Relaxed crystal structures

YCrO3 (Pnma), relaxed in PBE:
{"group": "Pnma", "cell": {"a": 5.564, "b": 7.576, "c": 5.259}, "sites": [["Y", "4c", 0.0689, 0.25, 0.9813], ["Cr", "4b", 0, 0, 0.5], ["O", "4c", 0.4638, 0.25, 0.1073], ["O", "8d", 0.3014, 0.0545, 0.6933]]}

YCr(BO3)2 (R-3), relaxed in PBE:
{"group": "R-3", "cell": {"a": 4.797, "c": 15.659}, "sites": [["Y", "3a", 0, 0, 0], ["Cr", "3b", 0, 0, 0.5], ["B", "6c", 0, 0, 0.2395], ["O", "18f", 0.2727, -0.0297, 0.2428]]}

CrHfTaO6 (P312), relaxed in PBE:
{"group": "P312", "cell": {"a": 5.071, "c": 4.652}, "sites": [["Hf", "1a", 0, 0, 0], ["Cr", "1d", "1/3", "2/3", 0.5], ["Ta", "1f", "2/3", "1/3", 0.5], ["O", "6l", 0.3395, 0.0003, 0.2649]]}

LuCr(BO3)2 (R-3), relaxed in PBE:
{"group": "R-3", "cell": {"a": 4.773, "c": 15.455}, "sites": [["Lu", "3a", 0, 0, 0], ["Cr", "3b", 0, 0, 0.5], ["B", "6c", 0, 0, 0.2408], ["O", "18f", 0.2769, -0.0249, 0.2439]]}

CrHf(BO3)2 (P-1), relaxed in PBE:
{"group": "P-1", "cell": {"a": 5.926, "b": 6.185, "c": 5.67, "alpha": 49.48, "beta": 48.57, "gamma": 46.97}, "sites": [["Hf", "1a", 0, 0, 0], ["Cr", "1h", 0.5, 0.5, 0.5], ["B", "2i", 0.2408, 0.286, 0.2292], ["O", "2i", 0.5413, 0.0215, 0.2123], ["O", "2i", 0.2236, 0.5713, -0.0488], ["O", "2i", -0.0453, 0.2741, 0.5264]]}

ScCrZrO5 (Cmc21), relaxed in PBE:
{"group": "Cmc2_1", "cell": {"a": 3.964, "b": 10.117, "c": 10.351}, "sites": [["Sc", "4a", 0, 0.1936, 0.25], ["Cr", "4a", 0, 0.1432, 0.5667], ["Zr", "4a", 0, 0.1331, 0.9449], ["O", "4a", 0, 0.7715, 0.2525], ["O", "4a", 0, 0.0402, 0.1249], ["O", "4a", 0, 0.0575, 0.3969], ["O", "4a", 0, 0.3096, 0.0731], ["O", "4a", 0, 0.3095, 0.4389]]}
